Relaxed structures: Si0.09375Ge0.90625/Ge on Si(001)

Each layer is strained to the substrate's lattice, and an alloy is one quasirandom cell.

A superlattice of the two layers (Ge90Si6), relaxed in r2SCAN:
96
Lattice="7.682 0 0 0 7.682 0 0 0 34.7497" pbc="T T T"
Si 0.02 0.005 0.741
Ge 3.82 0.004 0.745
Ge 3.847 3.837 0.718
Ge 7.677 3.837 0.719
Si 1.894 0.002 2.131
Ge 5.791 0.027 2.157
Ge 1.921 3.842 2.156
Ge 5.762 3.813 2.182
Ge 1.916 1.888 3.57
Si 5.765 1.914 3.596
Ge 1.916 5.796 3.57
Ge 5.765 5.767 3.596
Ge 3.862 1.914 5.01
Ge 7.66 1.917 5.015
Ge 0.005 5.765 5.039
Ge 3.835 5.769 5.034
Ge 3.843 0.006 6.483
Ge 7.679 0.006 6.483
Ge 0.001 3.836 6.477
Ge 3.84 3.836 6.479
Ge 1.92 0.005 7.931
Ge 5.762 0.001 7.934
Ge 1.916 3.836 7.937
Ge 5.766 3.841 7.94
Ge 1.916 1.917 9.389
Ge 5.767 1.913 9.392
Ge 1.916 5.765 9.388
Ge 5.767 5.769 9.391
Ge 3.839 1.915 10.831
Ge 3.843 5.766 10.836
Ge 0.003 1.888 10.855
Ge -0.001 5.794 10.86
Si 0.02 0.003 12.296
Ge 3.82 0.003 12.298
Ge 3.846 3.838 12.275
Ge 7.677 3.838 12.274
Si 1.895 0.001 13.688
Ge 5.789 0.026 13.714
Ge 1.92 3.841 13.713
Ge 5.762 3.812 13.739
Ge 1.915 1.888 15.126
Ge 1.915 5.795 15.126
Si 5.765 1.913 15.152
Ge 5.765 5.766 15.153
Ge 3.862 1.909 16.561
Ge 7.66 1.915 16.57
Ge 0.005 5.766 16.597
Ge 3.834 5.772 16.587
Ge 3.844 0.006 18.041
Ge 7.678 0.006 18.042
Ge 0.002 3.834 18.032
Ge 3.838 3.834 18.021
Ge 1.92 0.007 19.489
Ge 5.761 0.001 19.495
Ge 1.922 3.834 19.484
Ge 5.759 3.84 19.481
Ge 1.921 1.921 20.948
Ge 5.76 1.923 20.944
Ge 1.921 5.76 20.937
Ge 5.76 5.759 20.942
Ge 3.841 1.921 22.4
Ge 7.681 1.922 22.399
Ge 0.001 5.76 22.396
Ge 3.84 5.761 22.397
Ge 0 -0.001 23.852
Ge 3.841 -0.001 23.853
Ge 0 3.842 23.854
Ge 3.84 3.842 23.854
Ge 1.921 0 25.309
Ge 5.761 -0.001 25.308
Ge 1.92 3.841 25.308
Ge 5.761 3.842 25.308
Ge 1.921 1.921 26.764
Ge 5.761 1.921 26.763
Ge 1.921 5.761 26.764
Ge 5.761 5.761 26.763
Ge 0 1.922 28.218
Ge 3.841 1.923 28.221
Ge 0 5.76 28.217
Ge 3.841 5.759 28.22
Ge 0.001 -0.001 29.669
Ge 3.841 -0.001 29.672
Ge 3.842 3.842 29.681
Ge 7.681 3.842 29.675
Ge 5.763 0 31.122
Ge 1.917 3.843 31.134
Ge 5.766 3.841 31.139
Ge 1.919 7.68 31.125
Ge 1.916 1.915 32.58
Ge 5.767 1.91 32.586
Ge 1.916 5.767 32.589
Ge 5.767 5.773 32.587
Ge 0.004 1.889 34.047
Ge 3.838 1.913 34.025
Ge 3.844 5.769 34.033
Ge 7.68 5.794 34.055
